Relaxed structures from a DFT study of Ge in place of Al at the 180° domain wall on (10-10) in wurtzite AlN

They can include metastable forms and reference structures, such as a clean host or a free molecule. Learned potentials proposed many of the starting structures, and made any amorphous part.

The defect with the wall at one place (Al107GeN108, charge +1), relaxed in r2SCAN+rVV10:
216
Lattice="9.9454 0 0 0 9.3111 0 -0.0006 1.5534 24.2525" pbc="T T T"
N 2.724 2.242 0.942
Al 4.644 2.242 0.945
N 7.697 2.242 0.942
Al 9.617 2.242 0.945
N 2.724 5.346 0.942
Al 4.644 5.346 0.945
N 7.697 5.346 0.942
Al 9.617 5.346 0.945
N 2.724 8.449 0.942
Al 4.644 8.45 0.945
N 7.697 8.45 0.942
Al 9.617 8.449 0.945
N 0.255 0.69 1.816
Al 2.143 0.69 1.802
N 5.228 0.69 1.816
Al 7.116 0.69 1.802
N 0.255 3.794 1.817
Al 2.143 3.794 1.802
N 5.228 3.794 1.816
Al 7.116 3.794 1.802
N 0.255 6.898 1.816
Al 2.143 6.898 1.802
N 5.228 6.898 1.816
Al 7.116 6.898 1.802
N 2.734 0.69 3.605
Al 4.63 0.69 3.604
N 7.707 0.69 3.606
Al 9.602 0.69 3.604
N 2.735 3.794 3.606
Al 4.63 3.794 3.605
N 7.708 3.794 3.606
Al 9.603 3.794 3.606
N 2.734 6.898 3.605
Al 4.63 6.898 3.605
N 7.707 6.898 3.606
Al 9.602 6.898 3.604
N 0.249 2.241 4.503
Al 2.148 2.242 4.492
N 5.221 2.242 4.502
Al 7.12 2.242 4.492
N 0.249 5.347 4.503
Al 2.148 5.346 4.492
N 5.221 5.346 4.502
Al 7.12 5.346 4.492
N 0.248 8.45 4.503
Al 2.148 8.45 4.491
N 5.221 8.45 4.502
Al 7.119 8.45 4.491
N 2.733 2.242 6.295
Al 4.631 2.243 6.286
N 7.708 2.242 6.295
Al 9.605 2.243 6.285
N 2.733 5.346 6.295
Al 4.631 5.345 6.286
N 7.708 5.346 6.295
Al 9.605 5.345 6.285
N 2.733 8.45 6.294
Al 4.631 8.45 6.285
N 7.706 8.45 6.295
Al 9.602 8.45 6.284
N 0.248 0.686 7.196
Al 2.147 0.69 7.177
N 5.218 0.69 7.191
Al 7.114 0.692 7.175
N 0.247 3.794 7.191
Al 2.146 3.794 7.179
N 5.219 3.794 7.19
Al 7.116 3.794 7.179
N 0.248 6.902 7.196
Al 2.147 6.898 7.177
N 5.219 6.898 7.191
Al 7.114 6.897 7.175
N 2.729 0.689 8.983
Al 4.63 0.695 8.974
N 7.705 0.69 8.984
Al 9.595 0.714 8.964
N 2.731 3.794 8.982
Al 4.63 3.794 8.974
N 7.706 3.794 8.982
Al 9.603 3.794 8.971
N 2.729 6.899 8.983
Al 4.63 6.894 8.974
N 7.705 6.899 8.984
Al 9.595 6.875 8.964
Al 7.097 8.45 9.839
N 0.246 2.241 9.879
Al 2.144 2.245 9.866
N 5.216 2.242 9.877
Al 7.107 2.246 9.864
N 0.246 5.347 9.879
Al 2.144 5.344 9.866
N 5.216 5.346 9.877
Al 7.107 5.343 9.864
N 0.243 8.45 9.896
N 5.215 8.45 9.881
Al 2.172 8.45 9.866
N 2.736 2.242 11.666
Al 4.628 2.247 11.671
N 7.715 2.241 11.663
Al 9.594 2.263 11.661
N 2.736 5.347 11.666
Al 4.628 5.342 11.671
N 7.715 5.348 11.663
Al 9.595 5.327 11.661
N 2.737 8.45 11.666
Al 4.626 8.45 11.673
N 7.722 8.45 11.665
Ge 9.595 8.45 11.671
N 0.241 3.795 12.541
Al 2.165 3.795 12.54
N 5.209 3.795 12.537
Al 7.126 3.795 12.537
N 0.238 6.916 12.526
Al 2.194 6.896 12.542
N 5.206 6.901 12.537
Al 7.111 6.875 12.545
N 0.237 9.985 12.526
Al 2.194 10.004 12.541
N 5.207 9.999 12.537
Al 7.111 10.025 12.545
Al 0.339 3.795 14.427
N 2.257 3.795 14.411
Al 5.308 3.795 14.422
N 7.229 3.795 14.407
Al 0.342 6.901 14.445
N 2.25 6.897 14.406
Al 5.307 6.899 14.428
N 7.231 6.899 14.406
Al 0.342 9.999 14.445
N 2.25 10.004 14.406
Al 5.307 10.002 14.428
N 7.231 10.001 14.406
Al 2.839 2.246 15.285
N 4.724 2.242 15.283
Al 7.807 2.245 15.282
N 9.697 2.241 15.278
Al 2.839 5.343 15.284
N 4.724 5.348 15.283
Al 7.807 5.345 15.281
N 9.697 5.349 15.278
Al 2.837 8.45 15.285
N 4.722 8.45 15.283
Al 7.804 8.45 15.284
N 9.695 8.45 15.282
Al 0.349 2.244 17.088
N 2.243 2.243 17.071
Al 5.322 2.243 17.087
N 7.218 2.243 17.07
Al 0.349 5.346 17.088
N 2.243 5.347 17.071
Al 5.322 5.347 17.087
N 7.218 5.347 17.07
Al 0.348 8.45 17.093
N 2.242 8.451 17.07
Al 5.321 8.45 17.089
N 7.216 8.451 17.071
Al 2.831 3.795 17.974
N 4.73 3.795 17.968
Al 7.803 3.795 17.973
N 9.702 3.795 17.965
Al 2.831 6.898 17.974
N 4.729 6.899 17.968
Al 7.802 6.898 17.974
N 9.702 6.898 17.967
Al 2.831 10.003 17.974
N 4.729 10.003 17.968
Al 7.802 10.003 17.974
N 9.702 10.003 17.967
Al 0.344 3.795 19.769
N 2.243 3.795 19.76
Al 5.317 3.795 19.769
N 7.216 3.795 19.76
Al 0.344 6.899 19.77
N 2.243 6.899 19.76
Al 5.317 6.899 19.77
N 7.215 6.899 19.76
Al 0.344 10.003 19.77
N 2.243 10.002 19.76
Al 5.317 10.003 19.77
N 7.215 10.002 19.76
Al 2.834 2.243 20.655
N 4.729 2.243 20.657
Al 7.807 2.244 20.655
N 9.702 2.244 20.656
Al 2.834 5.347 20.655
N 4.729 5.347 20.657
Al 7.807 5.347 20.655
N 9.702 5.347 20.656
Al 2.834 8.451 20.656
N 4.729 8.451 20.657
Al 7.807 8.451 20.656
N 9.702 8.451 20.656
N 2.236 2.243 22.446
N 7.209 2.244 22.446
N 2.236 5.347 22.446
N 7.209 5.347 22.446
N 2.236 8.451 22.446
N 7.209 8.451 22.446
Al 0.349 2.244 22.459
Al 5.322 2.244 22.459
Al 0.349 5.347 22.459
Al 5.322 5.347 22.459
Al 0.349 8.451 22.459
Al 5.321 8.451 22.459
Al 2.82 3.795 23.315
N 4.74 3.795 23.32
Al 7.793 3.795 23.316
N 9.713 3.795 23.32
Al 2.82 6.899 23.315
N 4.74 6.899 23.32
Al 7.793 6.899 23.316
N 9.713 6.899 23.32
Al 2.82 10.003 23.315
N 4.74 10.003 23.32
Al 7.793 10.003 23.316
N 9.713 10.003 23.32

The defect with the wall at one place (Al107GeN108, charge +1), relaxed in r2SCAN+rVV10:
216
Lattice="9.9454 0 0 0 9.3111 0 -0.0006 1.5534 24.2525" pbc="T T T"
N 2.725 2.242 0.942
Al 4.645 2.242 0.945
N 7.698 2.242 0.942
Al 9.618 2.242 0.945
N 2.725 5.346 0.942
Al 4.645 5.346 0.945
N 7.698 5.346 0.942
Al 9.618 5.345 0.945
N 2.725 8.449 0.941
Al 4.645 8.449 0.945
N 7.698 8.449 0.942
Al 9.618 8.449 0.945
N 0.256 0.69 1.816
Al 2.144 0.69 1.801
N 5.228 0.69 1.816
Al 7.116 0.69 1.802
N 0.256 3.794 1.817
Al 2.144 3.794 1.802
N 5.228 3.794 1.816
Al 7.116 3.794 1.802
N 0.256 6.897 1.816
Al 2.144 6.898 1.801
N 5.228 6.897 1.816
Al 7.116 6.897 1.801
N 2.734 0.69 3.605
Al 4.629 0.69 3.604
N 7.707 0.69 3.606
Al 9.602 0.69 3.604
N 2.734 3.794 3.606
Al 4.63 3.794 3.605
N 7.707 3.794 3.606
Al 9.602 3.794 3.606
N 2.734 6.898 3.605
Al 4.629 6.897 3.605
N 7.707 6.898 3.606
Al 9.602 6.898 3.604
N 0.248 2.241 4.503
Al 2.147 2.242 4.492
N 5.22 2.242 4.502
Al 7.119 2.242 4.492
N 0.248 5.347 4.503
Al 2.147 5.346 4.492
N 5.221 5.346 4.502
Al 7.119 5.346 4.492
N 0.247 8.449 4.503
Al 2.147 8.45 4.491
N 5.22 8.449 4.502
Al 7.118 8.45 4.491
N 2.731 2.242 6.295
Al 4.629 2.243 6.286
N 7.706 2.242 6.296
Al 9.603 2.243 6.285
N 2.731 5.346 6.295
Al 4.629 5.345 6.286
N 7.706 5.346 6.296
Al 9.603 5.345 6.285
N 2.732 8.45 6.294
Al 4.629 8.45 6.285
N 7.704 8.45 6.295
Al 9.6 8.45 6.284
N 0.246 0.686 7.197
Al 2.146 0.69 7.178
N 5.217 0.69 7.191
Al 7.113 0.691 7.176
N 0.245 3.794 7.191
Al 2.144 3.794 7.18
N 5.218 3.794 7.19
Al 7.115 3.794 7.18
N 0.246 6.902 7.196
Al 2.146 6.898 7.178
N 5.217 6.898 7.191
Al 7.113 6.897 7.176
N 2.726 0.689 8.982
Al 4.627 0.695 8.973
N 7.702 0.69 8.984
Al 9.591 0.714 8.964
N 2.728 3.794 8.982
Al 4.626 3.794 8.973
N 7.703 3.794 8.983
Al 9.599 3.794 8.97
N 2.726 6.899 8.982
Al 4.627 6.894 8.973
N 7.702 6.899 8.984
Al 9.591 6.875 8.964
Al 7.097 8.45 9.844
N 0.243 2.241 9.879
Al 2.143 2.245 9.87
N 5.212 2.242 9.877
Al 7.106 2.246 9.869
N 0.243 5.347 9.879
Al 2.143 5.344 9.87
N 5.213 5.346 9.877
Al 7.106 5.343 9.869
N 0.24 8.45 9.898
Al 2.172 8.45 9.87
N 5.213 8.45 9.881
N 2.725 2.241 11.668
Al 4.628 2.246 11.666
N 7.703 2.24 11.667
Al 9.593 2.263 11.656
N 2.725 5.348 11.668
Al 4.628 5.343 11.666
N 7.704 5.348 11.667
Al 9.593 5.326 11.656
Ge 9.594 8.45 11.67
N 2.726 8.45 11.667
Al 4.625 8.45 11.669
N 7.714 8.45 11.668
N 0.245 3.794 12.565
Al 2.145 3.794 12.564
N 5.215 3.795 12.562
Al 7.107 3.795 12.563
N 0.242 6.915 12.555
Al 2.172 6.897 12.562
N 5.214 6.902 12.561
Al 7.096 6.875 12.574
N 0.242 9.985 12.555
Al 2.171 10.004 12.562
N 5.214 9.998 12.561
Al 7.096 10.025 12.574
N 2.74 3.795 14.35
N 7.712 3.795 14.349
N 2.737 6.899 14.349
N 7.712 6.9 14.348
N 2.737 10.002 14.349
N 7.712 10 14.348
Al 4.628 3.795 14.368
Al 9.597 3.795 14.37
Al 4.627 6.898 14.373
Al 9.591 6.9 14.396
Al 4.627 10.002 14.373
Al 9.59 10.001 14.397
N 0.242 2.241 15.216
Al 2.163 2.245 15.228
N 5.21 2.242 15.224
Al 7.127 2.246 15.229
N 0.242 5.348 15.216
Al 2.163 5.344 15.228
N 5.21 5.347 15.224
Al 7.127 5.343 15.229
N 0.24 8.45 15.224
Al 2.162 8.45 15.23
N 5.207 8.45 15.226
Al 7.122 8.45 15.23
Al 0.339 2.243 17.111
N 2.257 2.243 17.095
Al 5.309 2.243 17.113
N 7.231 2.243 17.096
Al 0.339 5.347 17.111
N 2.257 5.347 17.095
Al 5.309 5.347 17.113
N 7.231 5.347 17.096
Al 0.34 8.451 17.117
N 2.258 8.45 17.097
Al 5.308 8.451 17.115
N 7.23 8.45 17.096
Al 2.839 3.795 17.968
N 4.726 3.795 17.971
Al 7.811 3.795 17.967
N 9.699 3.795 17.967
Al 2.839 6.898 17.969
N 4.726 6.898 17.972
Al 7.811 6.899 17.968
N 9.699 6.898 17.969
Al 2.839 10.003 17.969
N 4.726 10.003 17.972
Al 7.81 10.002 17.968
N 9.699 10.003 17.969
Al 0.35 3.795 19.773
N 2.246 3.795 19.759
Al 5.323 3.795 19.774
N 7.219 3.795 19.759
Al 0.35 6.898 19.774
N 2.246 6.899 19.76
Al 5.323 6.899 19.775
N 7.219 6.899 19.76
Al 0.35 10.003 19.774
N 2.246 10.003 19.76
Al 5.323 10.003 19.775
N 7.219 10.002 19.76
Al 2.836 2.244 20.654
N 4.732 2.244 20.657
Al 7.809 2.244 20.654
N 9.705 2.244 20.655
Al 2.836 5.347 20.654
N 4.732 5.347 20.657
Al 7.809 5.347 20.654
N 9.705 5.347 20.656
Al 2.836 8.451 20.654
N 4.732 8.451 20.657
Al 7.809 8.451 20.654
N 9.705 8.451 20.656
N 2.239 2.244 22.446
N 7.212 2.244 22.446
N 2.239 5.347 22.446
N 7.212 5.347 22.446
N 2.239 8.451 22.446
N 7.211 8.451 22.446
Al 0.351 2.244 22.459
Al 5.324 2.244 22.46
Al 0.351 5.347 22.459
Al 5.324 5.347 22.46
Al 0.351 8.451 22.459
Al 5.324 8.451 22.46
Al 2.822 3.795 23.315
N 4.742 3.795 23.32
Al 7.795 3.795 23.315
N 9.715 3.795 23.32
Al 2.822 6.899 23.315
N 4.742 6.899 23.32
Al 7.795 6.899 23.315
N 9.715 6.899 23.32
Al 2.822 10.003 23.315
N 4.742 10.003 23.32
Al 7.794 10.003 23.315
N 9.714 10.003 23.32
